Relaxed point defects in GeI2Ba3 (C2/m)

Each is one defect in a periodic cell, named by the atoms that it adds and removes. Nearby atoms may have rearranged, and its site needn't be the most stable one. Unless it was free, the lattice is the bulk crystal's, which may come from another functional.

I in place of one Ba atom (Ba23Ge8I17, charge -1), loosely relaxed in r2SCAN:
48
Lattice="-7.2258 -7.4734 8.2961 -7.2258 7.4734 8.2961 -10.0608 -7.4734 -8.3581" pbc="T T T"
I -11.548 -7.481 -4.141
I -7.133 -5.083 -4.124
Ba -14.157 -7.479 -1.801
Ba -10.21 -4.763 -1.819
Ba -5.899 -2.761 -1.758
Ba -14.544 -2.635 -1.706
Ge -12.96 -9.999 -0.049
Ge -12.96 -4.964 -0.036
Ge -8.631 -2.52 0.03
I -4.3 -0.016 0.045
I -16.582 -0.034 0.618
Ba -15.692 -10.212 1.743
Ba -11.801 -7.485 1.686
Ba -15.694 -4.773 1.753
Ba -7.057 -4.744 1.815
Ba -11.418 -2.728 1.771
Ba -7.462 -0.01 1.778
I -18.714 -9.793 4.118
I -14.359 -7.49 4.127
I -18.706 -5.176 4.112
I -10.157 -5.193 4.118
I -10.123 -0.012 4.146
I -14.363 -2.421 4.177
I -5.757 -2.356 4.172
I -5.749 2.349 4.175
Ba -8.516 -7.482 6.439
Ba -8.874 -2.695 6.42
Ba -8.879 2.661 6.421
Ba -16.952 -7.48 6.537
Ba -13.121 -4.738 6.538
Ba -17.428 -2.726 6.475
Ba -21.764 -4.853 6.57
Ba -12.754 -0.012 6.551
I -19.964 -7.479 8.204
Ge -7.328 -4.688 8.168
Ge -7.334 4.642 8.179
Ge -15.851 -4.968 8.328
Ge -11.553 -2.509 8.339
I -15.866 -0.015 8.309
I -7.239 -0.014 8.283
Ge -11.56 2.485 8.345
Ba -18.644 -4.76 10.062
Ba -9.934 -4.762 10.111
Ba -14.277 -2.746 10.109
Ba -10.339 -0.012 10.052
Ba -9.938 4.74 10.115
I -17.382 -2.311 12.414
I -12.995 -0.014 12.487

Ge in place of one I atom (Ba24Ge9I15, charge -3), relaxed in r2SCAN:
48
Lattice="-7.2258 -7.4734 8.2961 -7.2258 7.4734 8.2961 -10.0608 -7.4734 -8.3581" pbc="T T T"
I -11.571 -7.474 -4.168
I -7.201 -5.148 -4.201
Ba -14.561 -12.192 -1.792
Ba -10.246 -4.757 -1.828
Ba -14.558 -2.753 -1.798
Ba -5.873 -2.766 -1.821
Ba -14.432 -7.473 -1.704
Ge -12.913 -10.007 -0.044
I -8.646 -7.474 -0.03
Ge -12.913 -4.937 -0.046
Ge -8.644 -2.504 -0.034
I -12.967 -0.001 -0.03
Ba -15.879 -9.95 1.618
Ba -15.879 -4.999 1.617
Ba -11.829 -7.474 1.684
Ba -16.145 -0.001 1.716
Ba -7.473 -0.002 1.71
Ba -7.042 -4.754 1.764
Ba -11.413 -2.766 1.759
I -10.156 -0.001 4.039
I -10.088 -5.142 4.129
I -14.426 -2.332 4.102
I -5.72 -2.342 4.061
I -5.717 2.35 4.063
I -18.795 -9.823 4.17
I -14.359 -7.474 4.193
I -18.793 -5.127 4.169
Ba -17.043 -7.472 6.522
Ba -8.368 -7.472 6.514
Ba -13.102 -4.706 6.472
Ba -17.472 -2.717 6.47
Ba -12.683 0.001 6.549
Ba -8.636 -2.472 6.615
Ba -8.635 2.474 6.614
I -11.549 -7.473 8.259
Ge -15.869 -4.971 8.265
Ge -7.229 -5.026 8.295
Ge -11.602 -2.536 8.279
Ge -7.226 -0.003 8.294
Ge -11.599 2.535 8.278
Ge -7.225 5.022 8.292
Ba -10.083 0.001 9.935
Ba -9.955 -4.718 10.028
Ba -9.954 4.721 10.024
Ba -18.64 -4.709 10.052
Ba -14.269 -2.716 10.06
I -17.313 -2.331 12.431
I -12.941 0.001 12.401

Ge in place of one I atom (Ba24Ge9I15, charge -2, atomic moments summing to 0.5 μB), relaxed in r2SCAN:
48
Lattice="-7.2258 -7.4734 8.2961 -7.2258 7.4734 8.2961 -10.0608 -7.4734 -8.3581" pbc="T T T"
I -11.565 -7.473 -4.186
I -7.214 -5.138 -4.209
Ba -14.544 -12.193 -1.8
Ba -10.241 -4.754 -1.825
Ba -14.544 -2.755 -1.804
Ba -5.881 -2.757 -1.817
Ba -14.353 -7.473 -1.731
Ge -12.92 -9.999 -0.038
I -8.645 -7.474 -0.03
Ge -12.92 -4.947 -0.038
Ge -8.644 -2.503 -0.032
I -12.971 -0.001 -0.029
Ba -15.815 -9.969 1.668
Ba -11.795 -7.474 1.692
Ba -15.814 -4.98 1.669
Ba -16.146 -0.002 1.71
Ba -7.465 -0.001 1.707
Ba -7.047 -4.753 1.761
Ba -11.408 -2.755 1.753
I -10.158 0.003 4.048
I -10.075 -5.139 4.139
I -14.439 -2.336 4.095
I -5.726 -2.34 4.07
I -5.726 2.348 4.076
I -18.789 -9.821 4.156
I -14.356 -7.475 4.185
I -18.788 -5.131 4.161
Ba -17.05 -7.472 6.526
Ba -8.367 -7.472 6.521
Ba -13.106 -4.719 6.479
Ba -17.466 -2.72 6.471
Ba -12.719 0.001 6.539
Ba -8.7 -2.494 6.563
Ba -8.699 2.495 6.563
I -11.545 -7.474 8.259
Ge -15.87 -4.97 8.265
Ge -7.227 -4.977 8.297
Ge -11.595 -2.526 8.269
Ge -7.227 -0.001 8.295
Ge -11.593 2.526 8.271
Ge -7.225 4.976 8.293
Ba -18.633 -4.718 10.049
Ba -9.97 -4.717 10.035
Ba -10.161 0 9.962
Ba -9.969 4.718 10.033
Ba -14.273 -2.718 10.057
I -17.3 -2.339 12.44
I -12.949 0.003 12.414

Ge in place of one Ba atom (Ba23Ge9I16, charge +2), loosely relaxed in r2SCAN:
48
Lattice="-7.2258 -7.4734 8.2961 -7.2258 7.4734 8.2961 -10.0608 -7.4734 -8.3581" pbc="T T T"
I -11.538 -7.44 -4.161
I -7.146 -5.257 -4.083
Ba -10.231 -4.707 -1.851
Ba -14.27 -7.432 -1.813
Ba -14.552 -2.743 -1.792
Ba -5.945 -2.719 -1.81
Ge -17.033 -12.365 -0.159
Ge -13.135 -10.196 -0.143
I -12.961 -0.008 -0.052
I -8.727 -7.487 0.034
Ge -12.979 -5.062 -0.023
Ge -8.674 -2.489 0.01
Ge -17.284 -2.377 -0.004
Ge -15.288 -10.913 0.44
Ba -15.731 -4.778 1.744
Ba -7.489 -0.005 1.747
Ba -11.897 -7.461 1.785
Ba -7.114 -4.728 1.769
Ba -11.407 -2.75 1.76
Ba -2.775 -2.657 1.814
Ba -16.01 0.002 1.815
I -18.599 -5.071 4.083
I -5.74 2.332 4.126
I -10.078 -5.132 4.185
I -14.469 -2.345 4.182
I -5.772 -2.341 4.158
I -10.116 -0.003 4.155
I -18.968 -9.691 4.271
I -14.31 -7.289 4.274
Ba -21.6 -5.047 5.975
Ba -17.021 -7.484 6.515
Ba -17.398 -2.726 6.515
Ba -8.79 -2.568 6.482
Ba -8.831 2.8 6.548
Ba -8.43 -7.482 6.582
Ba -13.122 -4.721 6.551
Ba -12.741 0.034 6.585
I -7.28 0.1 8.23
Ge -15.989 -4.91 8.348
Ge -11.468 -2.518 8.32
I -11.504 -7.372 8.376
Ge -11.549 2.55 8.355
Ba -14.312 -2.724 10.082
Ba -10.326 0.04 10.062
Ba -18.682 -4.848 10.173
Ba -9.903 -4.591 10.178
I -17.353 -2.281 12.425
I -13.125 -0.084 12.402

Ge in place of one Ba atom (Ba23Ge9I16, charge -2), relaxed in r2SCAN:
48
Lattice="-7.2258 -7.4734 8.2961 -7.2258 7.4734 8.2961 -10.0608 -7.4734 -8.3581" pbc="T T T"
I -11.484 -7.363 -4.212
I -7.223 -5.345 -3.784
Ba -14.261 -7.483 -1.859
Ba -10.253 -4.73 -1.787
Ba -14.596 -2.743 -1.798
Ba -5.931 -2.713 -1.756
Ge -13.086 -10.14 -0.352
I -12.923 -0.103 -0.154
Ge -13.012 -5.05 -0.037
Ge -8.665 -2.479 0.039
Ge -17.293 -2.373 0.034
I -8.737 -7.489 0.097
I -4.299 0.079 0.096
Ge -14.964 -11.394 0.822
Ba -11.997 -7.598 1.694
Ba -15.907 0.282 1.696
Ba -15.749 -4.714 1.756
Ba -7.095 -4.727 1.826
Ba -11.429 -2.774 1.764
Ba -7.545 0.047 1.768
I -18.601 -5.154 4.029
I -14.398 -2.314 4.14
I -5.815 -2.235 4.082
I -5.779 2.341 4.142
I -18.912 -9.728 4.243
I -10.148 -5.149 4.152
I -10.175 0.013 4.157
I -14.318 -7.326 4.278
Ba -21.679 -4.869 6.006
Ba -17.023 -7.458 6.531
Ba -17.469 -2.709 6.499
Ba -8.743 -2.596 6.492
Ba -8.378 -7.384 6.574
Ba -13.144 -4.692 6.597
Ba -8.832 2.871 6.556
Ba -12.718 -0.003 6.674
Ge -6.964 -4.912 7.986
I -7.283 0.139 8.211
Ge -15.979 -4.914 8.336
Ge -11.475 -2.521 8.366
Ge -11.532 2.558 8.375
Ba -18.966 -4.79 10.049
Ba -9.725 -4.61 10.073
Ba -14.314 -2.752 10.117
Ba -10.317 0.06 10.096
Ba -9.949 4.826 10.165
I -13.087 -0.097 12.346
I -17.425 -2.307 12.397

Ge in place of one Ba atom (Ba23Ge9I16, charge +1, atomic moments summing to 0.4 μB), loosely relaxed in r2SCAN:
48
Lattice="-7.2258 -7.4734 8.2961 -7.2258 7.4734 8.2961 -10.0608 -7.4734 -8.3581" pbc="T T T"
I -11.522 -7.429 -4.167
I -7.136 -5.266 -4.069
Ba -14.263 -7.461 -1.806
Ba -10.227 -4.714 -1.835
Ba -14.555 -2.75 -1.794
Ba -5.94 -2.719 -1.8
Ge -16.992 -12.365 -0.226
Ge -13.153 -10.212 -0.197
I -8.725 -7.491 0.032
Ge -12.976 -5.066 -0.025
Ge -8.672 -2.495 0.015
Ge -17.281 -2.394 0.003
I -12.957 -0.018 -0.046
Ge -15.339 -10.816 0.662
Ba -15.736 -4.775 1.744
Ba -7.488 0.006 1.741
Ba -11.925 -7.509 1.76
Ba -7.112 -4.736 1.78
Ba -11.412 -2.76 1.759
Ba -16.017 0.036 1.78
I -18.624 -5.128 4.047
I -5.784 -2.309 4.129
I -10.117 0.001 4.148
I -5.725 2.325 4.123
I -10.097 -5.146 4.173
I -14.47 -2.342 4.164
I -18.965 -9.703 4.27
I -14.305 -7.3 4.287
Ba -21.646 -4.949 6.087
Ba -17.031 -7.479 6.519
Ba -17.454 -2.743 6.507
Ba -8.77 -2.599 6.483
Ba -8.387 -7.441 6.587
Ba -13.123 -4.723 6.555
Ba -12.735 0.029 6.59
Ba -8.833 2.812 6.55
I -7.287 0.101 8.216
Ge -15.973 -4.917 8.337
Ge -11.463 -2.525 8.311
Ge -11.553 2.546 8.35
I -11.501 -7.38 8.372
Ba -18.701 -4.813 10.133
Ba -9.85 -4.587 10.148
Ba -14.295 -2.734 10.078
Ba -10.334 0.04 10.067
Ba -9.991 4.804 10.116
I -17.351 -2.278 12.422
I -13.092 -0.096 12.38

Ge in place of one Ba atom (Ba23Ge9I16, charge -1, atomic moments summing to 0.3 μB), loosely relaxed in r2SCAN:
48
Lattice="-7.2258 -7.4734 8.2961 -7.2258 7.4734 8.2961 -10.0608 -7.4734 -8.3581" pbc="T T T"
I -11.489 -7.367 -4.206
I -7.218 -5.341 -3.78
Ba -14.265 -7.476 -1.844
Ba -10.243 -4.729 -1.792
Ba -14.584 -2.747 -1.798
Ba -5.938 -2.714 -1.75
Ge -17.017 -12.372 -0.358
Ge -13.1 -10.159 -0.349
Ge -13.002 -5.057 -0.04
Ge -8.674 -2.483 0.043
Ge -17.279 -2.376 0.023
I -8.728 -7.488 0.09
I -4.291 0.082 0.093
Ge -14.971 -11.391 0.832
Ba -11.991 -7.597 1.696
Ba -15.918 0.262 1.707
Ba -15.738 -4.718 1.752
Ba -7.109 -4.724 1.823
Ba -11.436 -2.771 1.766
Ba -7.546 0.047 1.757
I -18.599 -5.15 4.027
I -5.819 -2.226 4.077
I -10.176 0.023 4.149
I -5.777 2.34 4.14
I -10.147 -5.146 4.152
I -14.412 -2.318 4.151
I -18.923 -9.733 4.25
I -14.308 -7.315 4.279
Ba -21.694 -4.846 5.978
Ba -17.022 -7.464 6.526
Ba -17.475 -2.713 6.5
Ba -8.749 -2.596 6.482
Ba -8.374 -7.382 6.581
Ba -13.142 -4.692 6.591
Ba -8.835 2.862 6.567
Ba -12.71 0.004 6.67
I -20.153 -7.563 8.145
I -7.285 0.134 8.214
Ge -15.985 -4.912 8.335
Ge -11.465 -2.531 8.351
Ge -11.538 2.559 8.398
Ba -18.938 -4.788 10.053
Ba -9.735 -4.607 10.079
Ba -14.312 -2.759 10.102
Ba -10.318 0.041 10.089
Ba -9.946 4.845 10.146
I -13.094 -0.105 12.349
I -17.417 -2.311 12.411

Ba in place of one I atom (Ba25Ge8I15, charge +1), relaxed in r2SCAN:
48
Lattice="-7.2258 -7.4734 8.2961 -7.2258 7.4734 8.2961 -10.0608 -7.4734 -8.3581" pbc="T T T"
I -11.467 -7.34 -4.234
I -7.175 -5.147 -4.236
Ba -15.042 -12.216 -1.942
Ba -14.125 -7.492 -1.893
Ba -14.531 -2.77 -1.892
Ba -10.198 -4.8 -1.809
Ba -5.806 -2.82 -1.783
Ge -12.868 -10.172 -0.434
Ge -12.951 -5.036 -0.042
I -4.391 0 -0.016
Ge -8.551 -2.625 0.055
I -8.515 -7.259 0.265
Ba -15.712 -10.255 1.623
Ba -16.108 -0.012 1.633
Ba -7.54 0.03 1.642
Ba -11.814 -7.512 1.66
Ba -15.762 -4.726 1.745
Ba -11.381 -2.767 1.722
Ba -6.909 -4.671 1.924
I -14.322 -7.674 4.045
I -14.269 -2.208 4.02
I -18.695 -9.892 4.052
I -10.146 -5.198 4.107
I -10.136 0.039 4.061
I -5.849 2.29 4.104
I -5.973 -2.126 4.192
Ba -18.763 -5.012 5.735
Ba -13.159 -4.749 6.371
Ba -16.83 -7.901 6.451
Ba -8.506 -7.531 6.527
Ba -8.959 -2.714 6.508
Ba -17.048 -2.123 6.532
Ba -8.777 2.694 6.507
Ba -12.71 0.049 6.555
Ge -16.107 -4.98 7.888
I -20.178 -7.469 8.084
Ge -7.188 4.976 8.22
Ge -7.4 -4.965 8.324
Ge -11.7 -2.529 8.293
I -7.207 -0.049 8.255
Ge -11.465 2.49 8.329
Ba -18.637 -4.741 9.932
Ba -10.086 -4.76 10.11
Ba -14.349 -2.79 10.053
Ba -10.349 -0.006 10.082
Ba -9.86 4.722 10.127
I -17.363 -2.39 12.357
I -13.099 -0.124 12.411

Ba in place of one I atom (Ba25Ge8I15, charge +3), relaxed in r2SCAN:
48
Lattice="-7.2258 -7.4734 8.2961 -7.2258 7.4734 8.2961 -10.0608 -7.4734 -8.3581" pbc="T T T"
I -11.474 -7.31 -4.269
I -7.153 -5.12 -4.255
Ba -15.064 -12.207 -1.985
Ba -14.127 -7.477 -1.913
Ba -14.561 -2.787 -1.868
Ba -10.171 -4.779 -1.805
Ba -5.789 -2.822 -1.78
Ge -12.808 -10.159 -0.499
I -17.261 -7.515 -0.056
Ge -12.918 -5.036 -0.059
Ge -17.273 -2.51 -0.01
Ge -8.53 -2.612 0.068
I -8.487 -7.252 0.294
Ba -15.698 -10.257 1.588
Ba -16.088 0.035 1.631
Ba -7.538 0.047 1.637
Ba -11.779 -7.511 1.662
Ba -15.628 -4.759 1.707
Ba -11.354 -2.755 1.734
Ba -2.755 -2.625 1.802
Ba -6.925 -4.669 1.965
I -18.704 -9.804 4.034
I -14.342 -7.65 4.006
I -14.314 -2.206 3.991
I -10.143 0.076 4.044
I -10.132 -5.214 4.1
I -5.852 2.304 4.102
I -5.936 -2.096 4.165
Ba -18.733 -5.018 5.968
Ba -13.16 -4.742 6.318
Ba -16.804 -7.945 6.443
Ba -8.496 -7.542 6.532
Ba -8.95 -2.695 6.46
Ba -17.003 -2.014 6.503
Ba -12.702 0.075 6.539
Ba -8.766 2.682 6.559
Ge -16.104 -4.939 7.848
I -20.175 -7.469 8.001
I -11.638 -7.451 8.234
Ge -11.71 -2.521 8.234
Ge -7.392 -4.942 8.292
Ge -11.474 2.499 8.393
Ba -18.626 -4.73 9.96
Ba -14.348 -2.8 10.029
Ba -10.4 -0.118 10.018
Ba -10.09 -4.745 10.067
I -17.333 -2.401 12.366
I -13.041 -0.134 12.434

Ba in place of one I atom (Ba25Ge8I15, charge -1), relaxed in r2SCAN:
48
Lattice="-7.2258 -7.4734 8.2961 -7.2258 7.4734 8.2961 -10.0608 -7.4734 -8.3581" pbc="T T T"
Ba -11.499 -7.498 -4.229
I -7.043 -5.092 -4.214
Ba -14.537 -12.166 -1.92
Ba -14.549 -2.756 -1.897
Ba -10.128 -4.687 -1.843
Ba -5.851 -2.706 -1.812
Ba -14.458 -7.477 -1.7
Ge -12.964 -4.988 -0.158
Ge -12.966 -9.952 -0.137
Ge -17.277 -12.455 0.015
Ge -8.61 -2.478 -0.043
I -17.42 -7.467 0.099
Ge -17.298 -2.469 0.062
Ba -11.763 -7.468 1.601
Ba -15.783 0.022 1.578
Ba -11.359 -2.726 1.685
Ba -7.435 0 1.739
Ba -15.707 -10.244 1.8
Ba -7.119 -4.766 1.752
Ba -15.706 -4.705 1.794
I -14.328 -7.473 4.049
I -18.753 -9.717 4.093
I -18.732 -5.234 4.081
I -10.101 -5.156 4.128
I -14.272 -2.381 4.068
I -10.094 0.004 4.123
I -5.928 -2.379 4.16
I -5.919 2.385 4.182
Ba -16.942 -7.468 6.422
Ba -13.086 -4.764 6.49
Ba -17.357 -2.794 6.467
Ba -8.825 -2.72 6.543
Ba -12.757 0.001 6.498
Ba -8.423 -7.468 6.644
Ba -8.834 2.739 6.562
I -20.054 -7.471 8.072
I -11.565 -7.471 8.263
Ge -15.843 -4.989 8.272
Ge -11.574 -2.479 8.27
I -15.85 -0.001 8.272
Ge -11.586 2.477 8.278
Ba -18.59 -4.743 9.994
Ba -14.331 -2.706 10.047
Ba -10.048 -4.676 10.072
Ba -10.47 0 10.118
Ba -10.078 4.678 10.081
I -17.308 -2.315 12.422
I -13.083 0.006 12.489

Ba in place of one I atom (Ba25Ge8I15, charge +2, atomic moments summing to 0.2 μB), relaxed in r2SCAN:
48
Lattice="-7.2258 -7.4734 8.2961 -7.2258 7.4734 8.2961 -10.0608 -7.4734 -8.3581" pbc="T T T"
I -11.479 -7.308 -4.259
I -7.171 -5.131 -4.243
Ba -15.071 -12.207 -1.963
Ba -14.133 -7.488 -1.893
Ba -14.557 -2.795 -1.883
Ba -10.192 -4.796 -1.801
Ba -5.792 -2.825 -1.775
Ge -12.851 -10.168 -0.45
I -17.269 -7.521 -0.076
Ge -17.257 -2.497 -0.091
Ge -12.941 -5.039 -0.048
I -4.397 -0.005 -0.018
Ge -8.542 -2.623 0.059
I -8.511 -7.284 0.251
Ba -15.704 -10.256 1.607
Ba -16.104 0.013 1.622
Ba -7.541 0.028 1.643
Ba -11.809 -7.514 1.659
Ba -15.73 -4.737 1.743
Ba -11.37 -2.777 1.731
Ba -6.919 -4.69 1.927
I -18.712 -9.824 4.049
I -14.332 -7.654 4.03
I -14.288 -2.204 4.002
I -10.141 -5.206 4.095
I -10.142 0.055 4.051
I -5.857 2.286 4.097
I -5.953 -2.131 4.168
Ba -18.778 -5.057 5.97
Ba -16.806 -7.934 6.446
Ba -13.164 -4.756 6.357
Ba -8.507 -7.541 6.533
Ba -8.959 -2.702 6.482
Ba -17.053 -2.094 6.461
Ba -12.71 0.06 6.547
Ba -8.77 2.689 6.53
Ge -16.108 -4.963 7.886
I -20.188 -7.502 8.048
Ge -7.402 -4.945 8.312
Ge -11.705 -2.524 8.265
Ge -11.468 2.492 8.356
Ba -18.633 -4.733 9.968
Ba -14.356 -2.799 10.032
Ba -10.371 -0.067 10.035
Ba -10.099 -4.755 10.082
Ba -9.87 4.729 10.162
I -17.34 -2.39 12.364
I -13.042 -0.115 12.43

Ba in place of one Ge atom (Ba25Ge7I16, charge +2, atomic moments summing to 0.6 μB), relaxed in r2SCAN:
48
Lattice="-7.2258 -7.4734 8.2961 -7.2258 7.4734 8.2961 -10.0608 -7.4734 -8.3581" pbc="T T T"
I -11.482 -7.522 -4.222
I -7.167 -5.321 -4.055
Ba -14.158 -7.502 -1.895
Ba -14.552 -2.788 -1.89
Ba -10.208 -4.791 -1.836
Ba -5.853 -2.771 -1.749
Ba -16.559 -10.928 -0.502
Ge -13.399 -10.205 -0.064
Ge -12.975 -5.074 -0.102
Ge -8.623 -2.555 -0.017
I -12.909 -0.135 -0.022
I -4.266 0.034 0.038
I -8.713 -7.515 0.061
Ba -11.886 -7.554 1.679
Ba -15.699 -4.751 1.675
Ba -11.416 -2.849 1.723
Ba -16.03 -0.069 1.708
Ba -7.516 -0.034 1.77
Ba -7.063 -4.777 1.866
Ba -15.528 -10.016 2.554
I -18.497 -5.198 3.971
I -10.319 0.146 4.012
I -10.235 -5.29 4.069
I -14.441 -2.375 4.109
I -5.774 2.279 4.104
I -18.818 -9.744 4.237
I -14.347 -7.244 4.223
I -5.842 -2.412 4.28
Ba -9.328 -2.494 6.012
Ba -21.279 -5.133 6.075
Ba -8.37 -7.512 6.426
Ba -13.185 -4.769 6.536
Ba -17.456 -2.763 6.48
Ba -8.859 2.749 6.472
Ba -17.016 -7.516 6.565
Ba -12.832 0.004 6.623
I -7.267 -0.017 8.137
Ge -15.962 -4.944 8.313
Ge -11.495 -2.583 8.277
Ge -11.531 2.461 8.346
Ge -7.243 5.032 8.279
Ba -18.736 -4.77 10.047
Ba -10.285 -0.056 10.011
Ba -14.323 -2.783 10.132
Ba -9.954 4.74 10.099
Ba -9.993 -4.684 10.18
I -17.38 -2.329 12.398
I -12.963 -0.153 12.352

Ba in place of one Ge atom (Ba25Ge7I16, charge +4), relaxed in r2SCAN:
48
Lattice="-7.2258 -7.4734 8.2961 -7.2258 7.4734 8.2961 -10.0608 -7.4734 -8.3581" pbc="T T T"
I -11.489 -7.566 -4.213
I -7.09 -5.488 -4.052
Ba -14.55 -2.782 -1.95
Ba -14.183 -7.515 -1.88
Ba -10.197 -4.82 -1.87
Ba -5.798 -2.824 -1.692
Ba -16.714 -10.784 -0.221
Ge -12.976 -5.046 -0.162
Ge -8.623 -2.548 -0.102
I -12.952 -0.085 -0.118
I -4.309 -0.011 0.03
Ge -13.59 -10.183 0.125
Ba -11.864 -7.493 1.632
Ba -15.712 -4.774 1.598
Ba -11.429 -2.834 1.653
Ba -16.027 -0.175 1.731
Ba -7.542 -0.043 1.738
Ba -7.084 -4.779 1.827
Ba -15.199 -10.011 3.001
I -18.65 -9.857 3.991
I -10.208 -5.28 4.023
I -18.505 -5.172 3.987
I -10.333 0.166 4
I -14.401 -2.412 4.11
I -5.842 2.24 4.131
I -14.297 -7.026 4.173
I -5.913 -2.486 4.367
Ba -9.375 -2.505 5.92
Ba -21.276 -4.984 6.092
Ba -8.444 -7.549 6.432
Ba -17.346 -2.74 6.443
Ba -8.898 2.779 6.429
Ba -16.991 -7.492 6.509
Ba -13.143 -4.757 6.57
Ba -12.78 -0.026 6.669
I -7.363 0.045 7.999
Ge -7.239 5.043 8.223
Ge -15.945 -4.922 8.289
Ge -11.372 -2.621 8.32
I -15.917 -0.062 8.337
Ge -11.53 2.447 8.379
Ba -18.703 -4.782 10.016
Ba -14.328 -2.763 10.132
Ba -10.287 -0.038 10.052
Ba -9.938 4.727 10.09
Ba -10.189 -4.841 10.253
I -17.446 -2.312 12.353
I -12.971 -0.062 12.421

Ba in place of one Ge atom (Ba25Ge7I16, charge -2), relaxed in r2SCAN:
48
Lattice="-7.2258 -7.4734 8.2961 -7.2258 7.4734 8.2961 -10.0608 -7.4734 -8.3581" pbc="T T T"
I -11.481 -7.515 -4.146
I -7.176 -5.143 -4.141
Ba -10.224 -4.727 -1.887
Ba -14.548 -2.683 -1.869
Ba -14.181 -7.494 -1.837
Ba -5.885 -2.746 -1.796
Ge -13.007 -9.992 -0.089
Ge -12.974 -4.981 -0.111
I -12.931 -0.045 -0.071
I -8.646 -7.458 -0.035
Ge -8.649 -2.531 -0.035
I -4.352 -0.034 -0.033
Ba -11.779 -7.456 1.671
Ba -15.698 -4.774 1.686
Ba -11.405 -2.743 1.721
Ba -7.471 -0.004 1.694
Ba -7.063 -4.72 1.813
Ba -15.993 -0.178 1.82
Ba -15.586 -9.963 1.895
I -10.132 -5.157 4.047
I -18.621 -5.149 4.038
I -5.708 -2.247 4.046
I -18.785 -9.734 4.142
I -14.343 -7.427 4.149
I -14.37 -2.397 4.123
I -10.181 0.056 4.055
I -5.869 2.323 4.165
Ba -21.496 -4.763 6.228
Ba -8.522 -7.681 6.345
Ba -8.922 -2.487 6.298
Ba -17.043 -7.481 6.516
Ba -13.068 -4.777 6.492
Ba -17.413 -2.723 6.457
Ba -12.744 0.02 6.539
Ba -8.822 2.694 6.507
Ba -7.212 -4.884 8.248
Ge -15.868 -4.966 8.25
Ge -11.516 -2.515 8.273
I -7.224 0.04 8.27
Ge -11.537 2.496 8.322
Ge -7.226 4.999 8.272
Ba -18.688 -4.786 9.991
Ba -14.321 -2.723 10.044
Ba -10.322 -0.022 10.026
Ba -9.953 4.795 10.07
Ba -10.223 -4.756 10.239
I -13.017 -0.062 12.342
I -17.393 -2.41 12.358

Ba in place of one Ge atom (Ba25Ge7I16, charge +3, atomic moments summing to 0.3 μB), relaxed in r2SCAN:
48
Lattice="-7.2258 -7.4734 8.2961 -7.2258 7.4734 8.2961 -10.0608 -7.4734 -8.3581" pbc="T T T"
I -11.497 -7.595 -4.189
I -7.042 -5.445 -4.022
Ba -14.196 -7.521 -1.88
Ba -10.206 -4.805 -1.885
Ba -14.557 -2.774 -1.933
Ba -5.818 -2.802 -1.7
Ba -16.719 -10.878 -0.27
Ge -12.979 -5.056 -0.155
Ge -8.63 -2.554 -0.068
I -12.955 -0.071 -0.104
I -4.284 0.014 0.037
Ge -13.521 -10.209 0.06
Ba -11.883 -7.507 1.643
Ba -15.721 -4.761 1.616
Ba -11.44 -2.831 1.668
Ba -7.517 -0.04 1.747
Ba -7.083 -4.778 1.849
Ba -16.032 -0.089 1.75
Ba -15.345 -10.088 2.837
I -10.242 -5.282 4.019
I -18.532 -5.171 3.999
I -10.329 0.141 3.989
I -18.766 -9.74 4.149
I -14.437 -2.401 4.115
I -5.811 2.259 4.133
I -14.336 -7.123 4.181
I -5.861 -2.393 4.268
Ba -9.289 -2.519 5.904
Ba -21.369 -5 6.061
Ba -8.417 -7.493 6.413
Ba -8.884 2.789 6.447
Ba -17.002 -7.494 6.531
Ba -17.413 -2.763 6.475
Ba -13.136 -4.772 6.552
Ba -12.762 -0.045 6.669
I -7.345 0.021 8.031
Ge -7.24 5.065 8.248
Ge -15.925 -4.931 8.302
Ge -11.33 -2.645 8.295
I -15.921 -0.065 8.329
Ge -11.534 2.45 8.374
Ba -18.698 -4.783 10.021
Ba -10.28 -0.045 10.041
Ba -14.293 -2.779 10.113
Ba -9.94 4.739 10.095
Ba -10.058 -4.805 10.285
I -17.414 -2.304 12.368
I -12.969 -0.125 12.375

Ba in place of one Ge atom (Ba25Ge7I16, charge +1, atomic moments summing to 0.4 μB), relaxed in r2SCAN:
48
Lattice="-7.2258 -7.4734 8.2961 -7.2258 7.4734 8.2961 -10.0608 -7.4734 -8.3581" pbc="T T T"
I -11.474 -7.522 -4.202
I -7.18 -5.317 -4.05
Ba -14.153 -7.481 -1.889
Ba -14.542 -2.791 -1.891
Ba -10.198 -4.776 -1.831
Ba -5.878 -2.773 -1.741
Ba -16.469 -10.942 -0.615
Ge -13.342 -10.178 -0.059
Ge -12.958 -5.065 -0.1
I -8.714 -7.516 0.046
Ge -8.628 -2.554 0.009
I -12.928 -0.152 -0.005
I -4.3 0.019 0.009
Ba -11.871 -7.535 1.679
Ba -15.694 -4.755 1.659
Ba -11.412 -2.833 1.749
Ba -16.066 -0.038 1.691
Ba -7.518 -0.027 1.787
Ba -7.073 -4.779 1.889
Ba -15.504 -10.05 2.51
I -18.494 -5.183 3.956
I -10.31 0.121 4.029
I -10.243 -5.297 4.095
I -14.45 -2.375 4.111
I -5.782 2.287 4.116
I -18.809 -9.747 4.226
I -14.364 -7.268 4.22
I -5.842 -2.377 4.263
Ba -21.254 -5.139 6.083
Ba -9.325 -2.532 6.058
Ba -8.371 -7.476 6.448
Ba -13.204 -4.769 6.536
Ba -17.47 -2.775 6.501
Ba -8.869 2.751 6.483
Ba -17.042 -7.515 6.572
Ba -12.829 0.025 6.618
I -7.287 -0.06 8.113
Ge -15.947 -4.963 8.323
Ge -11.544 -2.555 8.273
Ge -7.228 5.039 8.269
Ge -11.539 2.469 8.369
Ba -18.719 -4.782 10.042
Ba -10.301 -0.06 10.017
Ba -9.996 -4.685 10.13
Ba -14.334 -2.768 10.12
Ba -9.945 4.754 10.094
I -17.381 -2.331 12.409
I -12.95 -0.202 12.368
